Relaxed surfaces of Cd3Au2Rh2Hg2 (Cmmm)

Miller indices refer to the conventional cell with roughly a = 3.2 Å, b = 32.4 Å, c = 3.2 Å. A slab's termination, or an adsorbate's site, needn't be the most stable one. Unless it was free, the lattice is the bulk crystal's, which may come from another functional.

A (010) slab (2 Au, 3 Cd, 2 Hg and 2 Rh atoms), relaxed in RPBE:
9
Lattice="3.1975 0 0 0 3.2141 0 0 0 29.0194" pbc="T T F"
Hg 0 0 7.229
Rh 1.599 1.607 8.928
Cd 0 0 10.615
Au 1.599 1.607 12.559
Cd 0 0 14.51
Au 1.599 1.607 16.46
Cd 0 0 18.404
Rh 1.599 1.607 20.092
Hg 0 0 21.79

A (010) slab with O added as an adsorbate (8 Au, 12 Cd, 8 Hg, 1 O and 8 Rh atoms), relaxed in RPBE with the first 28 atoms held:
37
Lattice="0 6.4282 0 -6.395 -3.2141 0 0 0 29.0194" pbc="T T F"
Hg -3.198 0 5.979
Hg 0 0 5.979
Hg -3.198 3.214 5.979
Hg 0 3.214 5.979
Rh -4.796 -1.607 7.678
Rh -4.796 1.607 7.678
Rh -1.599 1.607 7.678
Rh -1.599 4.821 7.678
Cd -3.198 0 9.365
Cd 0 0 9.365
Cd -3.198 3.214 9.365
Cd 0 3.214 9.365
Au -4.796 -1.607 11.309
Au -4.796 1.607 11.309
Au -1.599 1.607 11.309
Au -1.599 4.821 11.309
Cd -3.198 0 13.26
Cd 0 0 13.26
Cd -3.198 3.214 13.26
Cd 0 3.214 13.26
Au -4.796 -1.607 15.21
Au -4.796 1.607 15.21
Au -1.599 1.607 15.21
Au -1.599 4.821 15.21
Cd -3.198 0 17.154
Cd 0 0 17.154
Cd -3.198 3.214 17.154
Cd 0 3.214 17.154
Rh -4.798 -1.607 18.761
Rh -1.599 1.607 18.763
Rh -4.871 1.607 18.892
Rh -1.513 4.821 18.903
Hg -3.198 -0.001 20.468
Hg -3.198 3.215 20.468
Hg -0.006 3.238 20.679
Hg -0.006 6.404 20.679
O -6.326 -1.607 22.041

A (010) slab with O added as an adsorbate (8 Au, 12 Cd, 8 Hg, 1 O and 8 Rh atoms), relaxed in RPBE with the first 28 atoms held:
37
Lattice="0 6.4282 0 -6.395 -3.2141 0 0 0 29.0194" pbc="T T F"
Hg -3.198 0 5.979
Hg 0 0 5.979
Hg -3.198 3.214 5.979
Hg 0 3.214 5.979
Rh -4.796 -1.607 7.678
Rh -4.796 1.607 7.678
Rh -1.599 1.607 7.678
Rh -1.599 4.821 7.678
Cd -3.198 0 9.365
Cd 0 0 9.365
Cd -3.198 3.214 9.365
Cd 0 3.214 9.365
Au -4.796 -1.607 11.309
Au -4.796 1.607 11.309
Au -1.599 1.607 11.309
Au -1.599 4.821 11.309
Cd -3.198 0 13.26
Cd 0 0 13.26
Cd -3.198 3.214 13.26
Cd 0 3.214 13.26
Au -4.796 -1.607 15.21
Au -4.796 1.607 15.21
Au -1.599 1.607 15.21
Au -1.599 4.821 15.21
Cd -3.198 0 17.154
Cd 0 0 17.154
Cd -3.198 3.214 17.154
Cd 0 3.214 17.154
Rh -4.796 -1.607 18.766
Rh -4.797 1.607 18.841
Rh -1.595 1.607 18.863
Rh -1.602 4.821 18.861
Hg -3.148 0.061 20.563
Hg -3.149 3.153 20.563
Hg -0.049 3.275 20.563
Hg -0.048 6.368 20.562
O -4.79 -1.604 21.178

A (010) slab with O2H added as an adsorbate (8 Au, 12 Cd, 1 H, 8 Hg, 2 O and 8 Rh atoms), relaxed in RPBE with the first 28 atoms held:
39
Lattice="0 6.4282 0 -6.395 -3.2141 0 0 0 29.0194" pbc="T T F"
Hg -3.198 0 5.979
Hg 0 0 5.979
Hg -3.198 3.214 5.979
Hg 0 3.214 5.979
Rh -4.796 -1.607 7.678
Rh -4.796 1.607 7.678
Rh -1.599 1.607 7.678
Rh -1.599 4.821 7.678
Cd -3.198 0 9.365
Cd 0 0 9.365
Cd -3.198 3.214 9.365
Cd 0 3.214 9.365
Au -4.796 -1.607 11.309
Au -4.796 1.607 11.309
Au -1.599 1.607 11.309
Au -1.599 4.821 11.309
Cd -3.198 0 13.26
Cd 0 0 13.26
Cd -3.198 3.214 13.26
Cd 0 3.214 13.26
Au -4.796 -1.607 15.21
Au -4.796 1.607 15.21
Au -1.599 1.607 15.21
Au -1.599 4.821 15.21
Cd -3.198 0 17.154
Cd 0 0 17.154
Cd -3.198 3.214 17.154
Cd 0 3.214 17.154
Rh -4.812 1.607 18.8
Rh -1.586 4.821 18.804
Rh -4.833 -1.607 18.857
Rh -1.557 1.607 18.862
Hg -3.199 0.002 20.485
Hg -3.199 3.212 20.485
Hg -0.002 0.024 20.605
Hg -0.002 3.19 20.605
O -6.316 1.607 22.37
O -1.124 4.821 23.228
H -0.692 4.821 24.103
